Relaxed structures: Pbcn BiVO4(010) on R-3m Sb2Te3(0001)

3 cells of BiVO4(010) on 5 of Sb2Te3(0001), with [10-1] along [10-10]; the film is strained by +3.3% and −2.8% in the plane and −0.3% along its normal. The learned potential PET-MAD placed the film on the substrate, for up to three pairs of terminations. DFT then relaxed up to 6 Å on each side of the interface, with the rest of the substrate held and the rest of the film rigid, and the same atoms of each slab alone.

The interface (24 Bi, 96 O, 30 Sb, 45 Te and 24 V atoms), relaxed in r2SCAN+rVV10:
219
Lattice="0 7.4168 0 -10.7052 -3.7084 0 0 0 67.2" pbc="T T F"
Te -8.559 0 7.019
Te -4.277 0 7.019
Te -10.701 3.709 7.019
Te -6.418 3.709 7.019
Te -2.136 3.709 7.019
Sb -8.56 -2.469 8.71
Sb -10.701 1.239 8.71
Sb -6.419 1.239 8.71
Sb -2.137 1.239 8.71
Sb -4.278 4.948 8.71
Te -10.703 -1.234 10.683
Te -6.421 -1.234 10.683
Te -8.562 2.474 10.683
Te -4.28 2.474 10.683
Te -2.139 6.183 10.683
Sb -8.564 0 12.65
Sb -4.282 0 12.65
Sb 0 0 12.65
Sb -6.423 3.708 12.65
Sb -2.141 3.708 12.65
Te -8.564 -2.472 14.351
Te -6.423 1.236 14.351
Te -2.141 1.236 14.351
Te -4.282 4.944 14.351
Te 0 4.944 14.351
Te -6.423 -1.236 17.38
Te -8.564 2.472 17.38
Te -4.282 2.472 17.38
Te 0 2.472 17.38
Te -2.141 6.181 17.38
Sb -8.564 0 19.081
Sb -4.282 0 19.081
Sb 0 0 19.081
Sb -6.423 3.708 19.081
Sb -2.141 3.708 19.081
Te -8.564 -2.472 21.055
Te -6.423 1.236 21.055
Te -2.141 1.236 21.055
Te -4.282 4.944 21.055
Te 0 4.944 21.055
Sb -6.423 -1.236 23.029
Sb -8.564 2.472 23.029
Sb -4.282 2.472 23.029
Sb 0 2.472 23.029
Sb -2.141 6.181 23.029
Te -8.564 0 24.73
Te -4.282 0 24.73
Te 0 0 24.73
Te -6.423 3.708 24.73
Te -2.141 3.708 24.73
Te -8.564 -2.472 27.759
Te -6.423 1.236 27.759
Te -2.141 1.236 27.759
Te -4.282 4.944 27.759
Te 0 4.944 27.759
Sb -6.423 -1.236 29.46
Sb -8.564 2.472 29.46
Sb -4.282 2.472 29.46
Sb 0 2.472 29.46
Sb -2.141 6.181 29.46
Te -8.54 -0.014 31.448
Te -4.304 -0.011 31.437
Te -10.682 3.709 31.425
Te -2.14 3.724 31.423
Te -6.444 3.691 31.457
Sb -8.587 -2.514 33.439
Sb -2.142 1.228 33.418
Sb -4.259 4.919 33.42
Sb -0.024 4.912 33.401
Sb -6.41 1.2 33.459
Te -2.133 6.18 35.045
Te -6.411 -1.27 35.127
Te -8.575 2.447 35.129
Te -4.218 2.443 35.128
Te -0.066 2.471 35.112
O -9.044 -0.045 37.737
O -6.137 1.324 37.746
O -1.99 0.115 37.845
O -5.568 3.965 37.844
O -9.619 -2.682 37.853
O -2.488 4.872 37.854
Bi -2.242 2.506 38.747
V -9.353 -1.284 38.754
Bi -5.812 -1.26 38.758
Bi -9.375 2.557 38.76
V -5.831 2.574 38.751
V -2.241 6.207 38.812
O -4.306 2.179 39.644
O -0.172 2.828 39.643
O -7.841 -1.574 39.684
O -3.756 -0.908 39.727
O -7.345 2.868 39.681
O -0.726 5.914 39.731
O -6.093 0.305 40.48
O -9.09 0.988 40.479
O -1.98 1.035 40.493
O -9.644 3.976 40.508
O -2.498 3.966 40.495
O -5.539 4.731 40.505
V -0.469 0.635 41.345
V -4.011 4.368 41.345
V -7.592 0.649 41.351
Bi -4.044 0.672 41.468
Bi -0.433 4.327 41.468
Bi -7.591 4.352 41.512
O -7.877 -0.645 42.382
O -7.306 1.948 42.378
O -0.156 1.934 42.359
O -4.323 3.073 42.363
O -3.714 5.641 42.387
O -0.767 6.785 42.392
O -5.278 0.358 43.718
O -9.907 0.941 43.718
O -2.771 0.941 43.718
O -8.847 4.067 43.718
O -1.71 4.067 43.718
O -6.339 4.649 43.718
Bi -7.594 0.65 44.608
Bi -0.457 0.65 44.608
Bi -4.025 4.359 44.608
V -4.025 0.651 44.805
V -7.593 4.359 44.805
V -0.456 4.359 44.805
O -7.873 -1.49 45.613
O -3.75 -0.913 45.618
O -4.305 2.218 45.613
O -7.318 2.795 45.618
O -0.181 2.795 45.618
O -0.737 5.927 45.613
O -9.658 -3.346 46.426
O -6.09 0.363 46.426
O -9.099 0.94 46.422
O -1.963 0.94 46.422
O -2.521 4.071 46.426
O -5.531 4.648 46.422
V -5.807 -1.202 47.233
V -9.375 2.506 47.233
V -2.238 2.506 47.233
Bi -9.377 -1.201 47.429
Bi -5.808 2.507 47.429
Bi -2.24 6.215 47.429
O -7.062 -1.494 48.319
O -4.553 -0.913 48.321
O -10.63 2.214 48.319
O -3.493 2.214 48.319
O -8.121 2.796 48.321
O -0.985 2.796 48.321
O -9.656 -2.508 49.656
O -9.096 0.101 49.654
O -1.959 0.101 49.654
O -6.088 1.201 49.656
O -5.527 3.81 49.654
O -2.519 4.909 49.656
Bi -5.809 -1.197 50.541
Bi -9.378 2.512 50.541
Bi -2.241 2.512 50.541
V -9.377 -1.201 50.691
V -5.809 2.507 50.691
V -2.24 6.215 50.691
O -7.888 -1.532 51.574
O -3.732 -0.87 51.573
O -4.32 2.177 51.574
O -7.3 2.839 51.573
O -0.163 2.839 51.573
O -0.751 5.885 51.574
O -6.105 0.325 52.355
O -9.08 0.981 52.351
O -1.944 0.981 52.351
O -9.674 4.033 52.355
O -2.537 4.033 52.355
O -5.512 4.689 52.351
V -7.595 0.651 53.239
V -0.458 0.651 53.239
V -4.026 4.359 53.239
Bi -4.025 0.648 53.386
Bi -7.593 4.357 53.386
Bi -0.456 4.357 53.386
O -7.871 -0.654 54.276
O -7.318 1.958 54.274
O -0.181 1.958 54.274
O -4.303 3.054 54.276
O -3.749 5.666 54.274
O -0.734 6.763 54.276
O -5.292 0.372 55.615
O -9.895 0.933 55.612
O -2.758 0.933 55.612
O -8.86 4.081 55.615
O -1.723 4.081 55.615
O -6.327 4.641 55.612
Bi -7.594 0.654 56.511
Bi -0.457 0.654 56.511
Bi -4.026 4.362 56.511
V -4.024 0.654 56.678
V -7.592 4.363 56.678
V -0.455 4.363 56.678
O -7.925 -1.475 57.451
O -3.697 -0.928 57.452
O -4.356 2.234 57.451
O -7.265 2.78 57.452
O -0.128 2.78 57.452
O -0.788 5.942 57.451
O -9.641 -3.331 58.328
O -6.073 0.377 58.328
O -9.125 0.933 58.319
O -1.988 0.933 58.319
O -2.504 4.086 58.328
O -5.556 4.641 58.319
Bi -9.383 -1.199 59.202
V -5.812 -1.201 59.199
V -9.381 2.507 59.199
Bi -5.815 2.509 59.202
V -2.244 2.507 59.199
Bi -2.246 6.218 59.202
O -7.128 -1.418 60.174
O -4.492 -0.991 60.172
O -10.696 2.291 60.174
O -3.56 2.291 60.174
O -8.061 2.717 60.172
O -0.924 2.717 60.172

The strained slab of Pbcn BiVO4(010) alone (24 Bi, 96 O and 24 V atoms), relaxed in r2SCAN+rVV10:
144
Lattice="0 7.4168 0 -10.7052 -3.7084 0 0 0 35.84" pbc="T T F"
O -9.726 -2.379 6.708
O -1.974 -0.032 6.736
O -6.132 1.316 6.72
O -9.127 0.254 6.825
O -5.603 3.968 6.827
O -2.517 4.731 6.819
Bi -5.797 -1.29 7.726
V -9.387 -1.15 7.714
Bi -9.359 2.414 7.734
Bi -2.227 2.527 7.731
V -5.822 2.559 7.721
V -2.227 6.112 7.722
O -7.855 -1.575 8.592
O -4.289 2.176 8.606
O -0.694 5.814 8.628
O -3.728 -0.949 8.675
O -7.315 2.803 8.699
O -0.182 2.848 8.675
O -1.957 0.997 9.44
O -6.069 0.271 9.459
O -9.094 1.03 9.47
O -2.498 3.939 9.48
O -9.659 3.987 9.453
O -5.55 4.746 9.472
V -7.561 0.675 10.316
V -0.452 0.653 10.313
V -4.018 4.367 10.31
Bi -4.01 0.622 10.411
Bi -7.616 4.361 10.439
Bi -0.443 4.336 10.465
O -7.883 -0.619 11.328
O -0.158 1.945 11.347
O -4.336 3.09 11.333
O -3.705 5.646 11.345
O -0.75 6.783 11.342
O -7.272 1.95 11.363
O -5.277 0.36 12.685
O -9.906 0.942 12.685
O -2.769 0.942 12.685
O -8.846 4.068 12.685
O -1.709 4.068 12.685
O -6.338 4.651 12.685
Bi -7.593 0.652 13.576
Bi -0.456 0.652 13.576
Bi -4.024 4.36 13.576
V -4.024 0.652 13.772
V -7.592 4.361 13.772
V -0.455 4.361 13.772
O -7.872 -1.489 14.58
O -3.749 -0.912 14.586
O -4.304 2.22 14.58
O -7.317 2.796 14.586
O -0.18 2.796 14.586
O -0.736 5.928 14.58
O -9.657 -3.344 15.393
O -6.088 0.364 15.393
O -9.098 0.941 15.389
O -1.962 0.941 15.389
O -2.52 4.073 15.393
O -5.53 4.649 15.389
V -5.806 -1.201 16.201
V -9.374 2.508 16.201
V -2.237 2.508 16.201
Bi -9.376 -1.2 16.397
Bi -5.807 2.509 16.397
Bi -2.239 6.217 16.397
O -7.061 -1.492 17.287
O -4.552 -0.911 17.289
O -10.629 2.216 17.287
O -3.492 2.216 17.287
O -8.12 2.797 17.289
O -0.984 2.797 17.289
O -9.655 -2.506 18.623
O -9.095 0.103 18.622
O -1.958 0.103 18.622
O -6.087 1.202 18.623
O -5.526 3.811 18.622
O -2.518 4.91 18.623
Bi -5.808 -1.195 19.508
Bi -9.377 2.513 19.508
Bi -2.24 2.513 19.508
V -9.376 -1.2 19.659
V -5.808 2.508 19.659
V -2.239 6.217 19.659
O -7.887 -1.53 20.542
O -3.731 -0.868 20.54
O -4.319 2.178 20.542
O -7.299 2.84 20.54
O -0.162 2.84 20.54
O -0.75 5.886 20.542
O -6.104 0.326 21.322
O -9.079 0.982 21.319
O -1.943 0.982 21.319
O -9.672 4.034 21.322
O -2.536 4.034 21.322
O -5.511 4.69 21.319
V -7.594 0.652 22.206
V -0.457 0.652 22.206
V -4.025 4.361 22.206
Bi -4.024 0.65 22.354
Bi -7.592 4.358 22.354
Bi -0.455 4.358 22.354
O -7.87 -0.653 23.243
O -7.317 1.959 23.242
O -0.18 1.959 23.242
O -4.302 3.056 23.243
O -3.748 5.667 23.242
O -0.733 6.764 23.243
O -5.29 0.374 24.582
O -9.894 0.934 24.579
O -2.757 0.934 24.579
O -8.859 4.082 24.582
O -1.722 4.082 24.582
O -6.326 4.642 24.579
Bi -7.593 0.655 25.478
Bi -0.456 0.655 25.478
Bi -4.024 4.364 25.478
V -4.022 0.656 25.645
V -7.591 4.364 25.645
V -0.454 4.364 25.645
O -7.924 -1.473 26.419
O -3.696 -0.927 26.42
O -4.355 2.235 26.419
O -7.264 2.782 26.42
O -0.127 2.782 26.42
O -0.787 5.944 26.419
O -9.64 -3.329 27.296
O -6.072 0.379 27.296
O -9.124 0.934 27.286
O -1.987 0.934 27.286
O -2.503 4.087 27.296
O -5.555 4.643 27.286
Bi -9.382 -1.198 28.169
V -5.812 -1.2 28.166
V -9.38 2.509 28.166
Bi -5.814 2.511 28.169
V -2.243 2.509 28.166
Bi -2.245 6.219 28.169
O -7.127 -1.416 29.142
O -4.491 -0.99 29.14
O -10.695 2.292 29.142
O -3.559 2.292 29.142
O -8.059 2.718 29.14
O -0.923 2.719 29.14
